Relaxed surfaces of PbTi3O8 (P-421m)

Miller indices refer to the conventional cell with roughly a = 4.7 Å, c = 12.4 Å. A slab's termination, or an adsorbate's site, needn't be the most stable one. Unless it was free, the lattice is the bulk crystal's, which may come from another functional.

A (100) slab (48 O, 6 Pb and 18 Ti atoms), relaxed in r2SCAN+rVV10:
72
Lattice="4.6526 0 0 0 12.395 0 0 0 28.2199" pbc="T T F"
O 4.046 9.833 7.222
O 3.898 1.037 7.309
O 3.973 4.01 7.353
O 3.985 6.939 7.389
Pb 4.611 11.61 8.133
Ti 4.443 2.517 8.274
Ti 4.486 8.403 8.338
Ti 4.472 5.461 8.396
O 1.037 0.909 8.965
O 1.019 3.977 9.128
O 1.101 9.88 9.097
O 1.016 6.953 9.16
O 3.303 2.589 9.68
O 3.248 5.484 9.734
O 3.269 8.44 9.712
O 3.291 11.449 9.78
Ti 2.275 9.946 10.526
Pb 2.303 0.845 10.6
Ti 2.157 4.002 10.6
Ti 2.172 6.972 10.625
O 1.345 2.586 11.521
O 1.378 5.484 11.491
O 1.381 8.448 11.477
O 1.436 11.438 11.466
O 3.68 9.807 12.016
O 3.755 0.954 12.078
O 3.718 3.989 12.056
O 3.715 6.935 12.054
Ti 4.546 8.42 12.908
Pb 4.623 11.54 12.949
Ti 4.582 2.566 12.969
Ti 4.504 5.462 12.994
O 0.854 0.953 13.778
O 0.892 3.986 13.842
O 0.894 6.92 13.841
O 0.934 9.804 13.882
O 3.261 2.591 14.337
O 3.22 5.475 14.379
O 3.218 8.409 14.378
O 3.18 11.442 14.442
Ti 2.178 6.933 15.226
Pb 2.297 0.855 15.271
Ti 2.22 3.975 15.312
Ti 2.256 9.829 15.251
O 1.429 11.441 16.142
O 1.354 2.588 16.204
O 1.389 5.46 16.166
O 1.392 8.406 16.164
O 3.707 3.947 16.743
O 3.704 6.911 16.729
O 3.671 9.809 16.698
O 3.762 0.957 16.754
Ti 4.498 5.423 17.594
Ti 4.483 8.393 17.62
Pb 4.629 11.55 17.62
Ti 4.601 2.449 17.694
O 0.965 0.946 18.44
O 0.943 3.955 18.508
O 0.921 6.911 18.486
O 0.976 9.806 18.54
O 3.427 2.515 19.122
O 3.343 5.442 19.06
O 3.346 8.418 19.092
O 3.364 11.486 19.255
Ti 2.146 6.934 19.824
Ti 2.159 3.992 19.882
Ti 2.117 9.878 19.946
Pb 2.285 0.785 20.087
O 1.659 5.456 20.831
O 1.647 8.385 20.867
O 1.572 11.358 20.911
O 1.72 2.562 20.997

A (110) slab (64 O, 8 Pb and 24 Ti atoms), relaxed in r2SCAN+rVV10 with the first 40 atoms held:
96
Lattice="6.5797 0 0 0 12.395 0 0 0 27.2403" pbc="T T F"
Pb 1.645 0.857 11.975
O 0.31 2.604 11.975
O 2.98 2.604 11.975
Ti 4.935 2.568 11.975
Ti 1.645 3.985 11.975
O 0.363 5.477 11.975
O 2.927 5.477 11.975
Ti 4.935 5.487 11.975
Ti 1.645 6.908 11.975
O 0.362 8.404 11.975
O 2.928 8.404 11.975
Ti 4.935 8.41 11.975
Ti 1.645 9.827 11.975
O 0.427 11.435 11.975
O 2.863 11.435 11.975
Pb 4.935 11.538 11.975
O 4.935 0.96 13.193
O 4.935 3.991 13.258
O 4.935 6.918 13.257
O 4.935 9.791 13.311
O 1.645 9.791 13.93
O 1.645 0.96 14.047
O 1.645 3.991 13.982
O 1.645 6.918 13.983
Pb 4.935 0.857 15.265
Ti 1.645 2.568 15.265
O 3.599 2.604 15.265
O 6.27 2.604 15.265
Ti 4.935 3.985 15.265
Ti 1.645 5.487 15.265
O 3.653 5.477 15.265
O 6.217 5.477 15.265
Ti 4.935 6.908 15.265
Ti 1.645 8.41 15.265
O 3.652 8.404 15.265
O 6.217 8.404 15.265
Ti 4.935 9.827 15.265
O 3.717 11.435 15.265
O 6.153 11.435 15.265
Pb 1.645 11.538 15.265
O 1.645 0.993 7.44
O 1.645 9.795 7.396
O 1.645 4.007 7.475
O 1.645 6.909 7.521
Ti 1.645 2.484 8.46
O 3.68 2.582 8.459
O 6.19 2.582 8.459
Ti 1.645 8.411 8.525
O 3.716 8.418 8.53
O 6.153 8.418 8.53
O 3.763 11.434 8.471
O 6.107 11.434 8.471
Pb 4.935 0.844 8.644
Ti 1.645 5.44 8.628
O 3.712 5.475 8.553
O 6.157 5.475 8.553
Pb 1.645 11.554 8.564
Ti 4.935 4.022 8.835
Ti 4.935 6.934 8.832
Ti 4.935 9.845 8.793
O 1.645 0.904 9.91
O 1.645 3.969 10.027
O 1.645 6.916 10.064
O 1.645 9.853 10.062
O 4.935 9.801 10.591
O 4.935 0.963 10.732
O 4.935 4.003 10.658
O 4.935 6.929 10.658
O 1.645 0.963 16.508
O 1.645 4.003 16.583
O 1.645 6.929 16.582
O 1.645 9.801 16.65
O 4.935 3.969 17.213
O 4.935 6.916 17.176
O 4.935 9.853 17.178
O 4.935 0.904 17.33
Ti 1.645 4.022 18.406
Ti 1.645 6.934 18.408
Ti 1.645 9.845 18.447
Pb 1.645 0.844 18.597
Ti 4.935 5.44 18.613
O 0.422 5.475 18.688
O 2.868 5.475 18.688
O 0.426 8.418 18.711
O 2.864 8.418 18.711
Ti 4.935 8.411 18.715
Pb 4.935 11.554 18.676
Ti 4.935 2.484 18.781
O 0.39 2.582 18.781
O 2.9 2.582 18.781
O 0.473 11.434 18.769
O 2.817 11.434 18.769
O 4.935 6.909 19.72
O 4.935 0.993 19.8
O 4.935 4.007 19.765
O 4.935 9.795 19.844

A (201) slab (80 O, 10 Pb and 30 Ti atoms), relaxed in r2SCAN+rVV10:
120
Lattice="4.6526 0 0 0 25.2228 0 0 0 27.0274" pbc="T T F"
O 2.866 1.952 7.26
O 4.192 15.832 7.64
Pb 2.122 0.217 8.001
O 2.974 4.738 7.97
O 1.293 23.625 7.981
O 3.974 18.742 8.172
O 2.962 7.567 8.444
O 1.064 12.865 8.397
Ti 0.125 14.391 8.636
O 3.947 21.519 8.559
Ti 2.443 3.17 8.684
O 3.17 10.425 8.947
Ti 4.495 17.151 8.897
O 1.146 1.692 9.173
Ti 2.477 5.99 9.242
Ti 4.482 20.008 9.385
O 3.703 25.077 9.375
Ti 2.529 8.883 9.63
O 1.053 15.646 9.563
O 1.273 4.404 9.72
O 3.327 14.035 9.68
Pb 0.046 23.114 9.676
Pb 2.283 12.076 9.932
O 1.047 18.427 9.926
O 3.66 2.821 10.001
O 1.282 7.27 10.232
O 3.27 16.869 10.231
O 1.109 21.278 10.404
Ti 4.619 1.134 10.582
O 3.7 5.705 10.569
O 1.31 10.239 10.596
O 3.295 19.778 10.781
O 3.655 8.518 11.027
Ti 2.323 15.175 10.992
O 0.927 24.696 10.955
Ti 0.09 4.042 11.148
O 1.332 13.628 11.343
Ti 2.234 18.164 11.326
O 3.3 22.756 11.287
Ti 0.129 7.007 11.643
O 3.689 12.004 11.613
O 0.905 2.456 11.727
Ti 2.297 21.124 11.824
O 3.296 0.998 11.937
O 1.452 16.553 12.018
Pb 4.621 10.12 12.17
O 3.737 14.965 12.229
O 0.931 5.367 12.274
O 3.242 3.816 12.519
O 1.412 19.477 12.481
Pb 2.382 24.348 12.467
O 0.952 8.231 12.839
Ti 4.623 13.348 12.788
O 3.769 17.869 12.754
O 1.478 22.448 13.004
O 3.252 6.752 13.122
Ti 2.262 2.19 13.242
O 3.712 20.758 13.281
O 0.864 11.679 13.377
Ti 0.092 16.262 13.453
Ti 2.419 5.099 13.574
O 1.386 0.603 13.747
O 3.19 9.682 13.651
Ti 4.589 19.171 13.785
O 0.926 14.609 13.905
O 3.804 24.136 14.023
Ti 2.297 8.013 14.239
O 3.278 13.13 14.188
O 1.443 3.492 14.274
O 3.739 1.884 14.547
O 0.916 17.545 14.508
Pb 0.056 22.236 14.56
O 1.411 6.396 14.799
O 3.257 15.994 14.753
Pb 2.295 11.241 14.857
O 3.779 4.808 15.01
O 0.969 20.363 15.09
Ti 4.623 0.237 15.204
O 3.231 18.905 15.301
O 1.363 9.356 15.415
Ti 2.455 14.354 15.385
Ti 4.561 3.197 15.702
O 3.659 7.733 15.684
O 0.974 23.827 15.741
Ti 2.416 17.319 15.879
Ti 4.649 6.186 16.035
O 1.329 12.843 16.001
O 3.253 21.888 16.072
O 0.969 1.583 16.247
O 3.637 11.122 16.431
Ti 2.293 20.227 16.445
O 1.373 15.656 16.459
O 3.435 0.083 16.623
O 0.943 4.492 16.796
O 3.608 14.091 16.795
O 1.334 18.54 17.026
O 3.374 2.934 17.101
Pb 4.61 9.285 17.095
O 1 7.326 17.347
O 3.6 16.957 17.308
Ti 0.203 12.478 17.398
Pb 2.372 23.47 17.351
O 3.379 5.715 17.465
Ti 2.156 1.353 17.643
O 1.377 21.506 17.652
Ti 0.151 15.371 17.785
O 3.472 19.669 17.855
Ti 2.169 4.21 18.131
O 0.843 10.936 18.081
Ti 0.117 18.191 18.344
Ti 2.451 6.97 18.391
O 1.621 25.065 18.468
O 3.39 8.496 18.631
O 0.636 13.794 18.583
O 1.648 2.619 18.855
Pb 4.449 21.144 19.026
O 3.619 22.958 19.047
O 0.648 16.623 19.058
O 1.866 5.529 19.387
O 0.54 19.408 19.767

A (101) slab (48 O, 6 Pb and 18 Ti atoms), relaxed in r2SCAN+rVV10:
72
Lattice="4.6526 0 0 0 13.2394 0 0 0 30.883" pbc="T T F"
O 0.066 0.426 7.626
O 1.313 0.756 8.301
O 3.928 3.512 8.368
Ti 4.464 1.837 8.809
O 3.924 6.166 9.459
Ti 4.406 4.441 9.886
O 3.245 1.184 10.031
Pb 2.077 12.425 9.991
O 0.938 2.823 10.091
O 4.006 8.85 10.309
Ti 4.448 7.111 10.902
O 3.189 3.917 11.138
O 0.962 5.484 11.135
Ti 2.16 2.128 11.348
O 3.813 12.033 11.522
O 1.271 0.55 11.643
Pb 4.626 10.022 11.874
O 1.096 8.142 12.087
O 3.243 6.624 12.194
Ti 2.127 4.899 12.493
O 3.661 1.654 12.709
O 1.341 3.228 12.78
Ti 4.469 13.207 12.883
O 0.968 11.402 13.102
O 3.254 9.38 13.302
Ti 2.233 7.644 13.522
O 3.683 4.381 13.84
O 1.349 5.992 13.842
Ti 4.533 2.682 14.109
O 0.873 0.973 14.323
O 3.266 12.722 14.283
Pb 2.292 10.791 14.613
O 1.375 8.814 14.805
O 3.633 7.053 14.851
Ti 4.479 5.388 15.25
O 3.192 2.17 15.411
O 0.866 3.712 15.472
Ti 2.152 0.494 15.633
O 1.307 12.069 16.032
O 3.701 10.307 16.078
Pb 4.618 8.33 16.27
O 3.2 4.909 16.56
O 0.94 6.399 16.6
Ti 2.206 3.2 16.774
O 1.357 1.501 17.043
O 3.675 13.129 17.041
Ti 4.559 11.478 17.361
O 0.927 9.741 17.581
O 3.294 7.719 17.781
Ti 2.143 5.914 18
O 3.667 2.654 18.103
O 1.334 4.227 18.174
Ti 4.453 0.983 18.39
O 0.917 12.498 18.689
O 3.423 10.979 18.796
Pb 2.3 9.1 19.009
O 3.597 5.331 19.24
O 1.487 7.088 19.361
Ti 4.486 3.753 19.535
O 3.289 0.398 19.748
O 0.863 1.965 19.745
Ti 2.121 12.01 19.981
O 1.68 10.271 20.574
O 3.265 3.059 20.792
O 0.919 4.698 20.852
Pb 4.403 6.697 20.892
Ti 2.08 1.441 20.997
O 1.598 12.955 21.424
Ti 2.138 4.045 22.074
O 1.602 2.37 22.515
O 3.64 5.126 22.582
O 2.392 5.456 23.257

A (100) slab (80 O, 10 Pb and 30 Ti atoms), relaxed in r2SCAN+rVV10 with the first 48 atoms held:
120
Lattice="4.6526 0 0 0 12.395 0 0 0 37.525" pbc="T T F"
O 3.271 2.604 14.329
O 3.233 5.477 14.367
O 3.233 8.404 14.366
O 3.188 11.435 14.412
Pb 2.326 0.857 15.273
Ti 2.326 3.985 15.273
Ti 2.326 6.908 15.273
Ti 2.326 9.827 15.273
O 1.465 11.435 16.134
O 1.382 2.604 16.217
O 1.42 5.477 16.179
O 1.419 8.404 16.18
O 3.791 0.96 16.738
O 3.746 3.991 16.692
O 3.746 6.918 16.693
O 3.708 9.791 16.655
Ti 0 2.568 17.599
Ti 0 5.487 17.599
Ti 0 8.41 17.599
Pb 0 11.538 17.599
O 0.861 0.96 18.461
O 0.907 3.991 18.506
O 0.906 6.918 18.506
O 0.944 9.791 18.544
O 3.271 2.604 18.981
O 3.233 5.477 19.019
O 3.233 8.404 19.019
O 3.188 11.435 19.064
Pb 2.326 0.857 19.926
Ti 2.326 3.985 19.926
Ti 2.326 6.908 19.926
Ti 2.326 9.827 19.926
O 1.42 5.477 20.832
O 1.419 8.404 20.833
O 1.465 11.435 20.787
O 1.382 2.604 20.87
O 3.746 3.991 21.345
O 3.746 6.918 21.346
O 3.708 9.791 21.308
O 3.791 0.96 21.391
Ti 0 2.568 22.252
Ti 0 5.487 22.252
Ti 0 8.41 22.252
Pb 0 11.538 22.252
O 0.861 0.96 23.113
O 0.907 3.991 23.159
O 0.906 6.918 23.158
O 0.944 9.791 23.196
O 4.104 9.826 7.229
O 3.963 1.028 7.319
O 4.034 4.003 7.356
O 4.044 6.935 7.393
Pb 0.023 11.6 8.147
Ti 4.5 2.512 8.28
Ti 4.543 8.401 8.345
Ti 4.529 5.458 8.4
O 1.09 0.909 8.981
O 1.074 3.974 9.136
O 1.154 9.876 9.11
O 1.071 6.947 9.169
O 3.354 2.588 9.683
O 3.299 5.481 9.736
O 3.319 8.435 9.715
O 3.341 11.447 9.784
Ti 2.338 9.954 10.546
Pb 2.355 0.844 10.611
Ti 2.224 4.002 10.6
Ti 2.238 6.986 10.627
O 1.395 2.591 11.531
O 1.427 5.482 11.501
O 1.434 8.442 11.485
O 1.485 11.438 11.476
O 3.766 3.991 12.048
O 3.766 6.929 12.05
O 3.732 9.803 12.01
O 3.805 0.958 12.082
Ti 4.635 2.596 12.947
Ti 4.625 8.427 12.934
Ti 4.619 5.506 12.964
Pb 0.015 11.54 12.959
O 0.875 0.959 13.798
O 0.924 3.989 13.85
O 0.926 6.915 13.849
O 0.957 9.794 13.892
O 3.284 2.601 23.633
O 3.252 5.48 23.676
O 3.25 8.406 23.675
O 3.201 11.436 23.727
Pb 2.342 0.855 24.566
Ti 2.299 3.968 24.591
Ti 2.292 6.889 24.561
Ti 2.308 9.799 24.578
O 1.479 11.437 25.443
O 1.406 2.592 25.515
O 1.44 5.466 25.475
O 1.44 8.404 25.477
O 3.811 0.957 26.049
O 3.761 3.953 26.04
O 3.753 6.913 26.024
O 3.721 9.804 25.994
Ti 4.564 5.409 26.898
Ti 4.55 8.393 26.925
Pb 0.029 11.551 26.914
Ti 0.012 2.441 26.979
O 1.015 0.948 27.741
O 0.992 3.96 27.81
O 0.973 6.914 27.789
O 1.028 9.807 27.842
O 3.48 2.519 28.415
O 3.398 5.448 28.356
O 3.401 8.421 28.389
O 3.417 11.486 28.544
Ti 2.203 6.937 29.125
Ti 2.217 3.994 29.18
Ti 2.174 9.883 29.245
Pb 2.349 0.795 29.378
O 1.718 5.46 30.132
O 1.708 8.392 30.169
O 1.637 11.367 30.206
O 1.778 2.569 30.296
